Relaxed surfaces of NbVInC (P-3m1)

Miller indices refer to the conventional cell with roughly a = 3.1 Å, c = 13.8 Å. A slab's termination, or an adsorbate's site, needn't be the most stable one. Unless it was free, the lattice is the bulk crystal's, which may come from another functional.

A (0001) slab (2 C, 2 In, 2 Nb and 2 V atoms), relaxed in PBEsol with the first 3 atoms held:
8
Lattice="3.0932 0 0 -1.5466 2.6788 0 0 0 26.303" pbc="T T F"
In 0 1.786 11.631
Nb 1.547 0.893 14.057
C 0 0 15.272
V 0 1.786 7.43
C 0 0 8.349
V 1.547 0.893 9.343
Nb 0 1.786 16.487
In 1.547 0.893 18.952

A (10-10) slab (8 C, 8 In, 8 Nb and 8 V atoms), relaxed in PBEsol:
32
Lattice="3.0932 0 0 0 13.8012 0 0 0 26.388" pbc="T T F"
In 1.547 10.058 7.393
Nb 0 12.437 8.424
V 0 7.932 8.652
C 1.547 13.76 9.013
C 1.547 6.845 9.226
Nb 0 1.069 9.997
V 0 5.949 10.187
In 0 10.148 10.213
In 1.547 3.572 10.587
Nb 1.547 12.559 10.961
V 1.547 7.889 11.07
C 0 13.785 11.845
C 0 6.89 11.928
Nb 1.547 1.188 12.728
V 1.547 5.879 12.76
In 1.547 10.197 12.923
In 0 3.605 13.465
V 0 7.923 13.628
Nb 0 12.613 13.66
C 1.547 0.016 14.543
C 1.547 6.911 14.46
V 0 5.913 15.318
Nb 0 1.243 15.427
In 0 10.229 15.801
In 1.547 3.654 16.174
V 1.547 7.852 16.201
Nb 1.547 12.733 16.391
C 0 6.956 17.162
C 0 0.041 17.375
V 1.547 5.869 17.736
Nb 1.547 1.364 17.964
In 0 3.743 18.995

A (10-11) slab (8 C, 8 In, 8 Nb and 8 V atoms), relaxed in PBEsol with the first 13 atoms held:
32
Lattice="3.0932 0 0 1.5466 14.0587 0 0 0 26.224" pbc="T T F"
C 3.093 12.528 11.128
In 1.547 8.783 11.311
V 3.093 6.376 11.753
Nb 1.547 13.55 12.236
C 1.547 5.243 12.443
Nb 3.093 10.994 12.649
V 3.093 4.109 13.132
In 1.547 1.703 13.575
C 1.547 12.017 13.757
In 3.093 8.273 13.94
V 1.547 5.866 14.383
Nb 3.093 13.04 14.866
C 3.093 4.733 15.072
Nb 3.093 11.898 7.573
C 1.547 13.068 8.363
In 3.093 9.094 8.463
V 1.547 6.826 9.422
Nb 3.093 13.953 9.554
C 3.093 5.643 9.771
Nb 1.547 11.473 9.996
V 1.547 4.607 10.573
In 3.093 2.208 10.676
Nb 1.547 10.55 15.393
V 1.547 3.611 15.721
In 3.093 1.196 16.156
C 3.093 11.479 16.542
In 1.547 7.802 16.696
V 3.093 5.354 16.946
Nb 1.547 12.644 17.39
C 1.547 4.299 17.727
V 3.093 3.111 18.077
In 1.547 0.741 18.889

A (10-12) slab (10 C, 10 In, 10 Nb and 10 V atoms), relaxed in PBEsol:
40
Lattice="3.0932 0 0 0 14.8046 0 0 0 27.313" pbc="T T F"
Nb 0 10.848 7.462
In 0 7.935 7.954
C 1.547 11.853 8.433
V 1.547 5.568 8.598
C 0 4.343 8.752
In 0 0.778 8.94
V 1.547 3.175 9.336
Nb 0 12.59 9.721
Nb 1.547 10.038 9.812
In 1.547 7.236 10.728
V 0 4.739 10.843
C 0 10.893 11.074
C 1.547 3.481 11.291
In 1.547 14.597 11.452
V 0 2.222 11.694
Nb 1.547 11.7 12.345
Nb 0 9.161 12.394
V 1.547 3.826 13.252
In 0 6.269 13.283
C 0 2.555 13.657
C 1.547 9.958 13.657
In 0 13.646 14.03
V 1.547 1.285 14.061
Nb 0 10.755 14.919
Nb 1.547 8.215 14.968
V 0 2.888 15.619
In 1.547 5.318 15.861
C 1.547 1.629 16.022
C 0 9.022 16.239
V 0 0.372 16.47
In 1.547 12.679 16.585
Nb 1.547 9.877 17.501
Nb 0 7.325 17.592
V 1.547 1.935 17.977
In 0 4.333 18.373
C 0 0.767 18.561
V 1.547 14.348 18.715
C 1.547 8.062 18.88
In 0 11.98 19.359
Nb 0 9.068 19.851
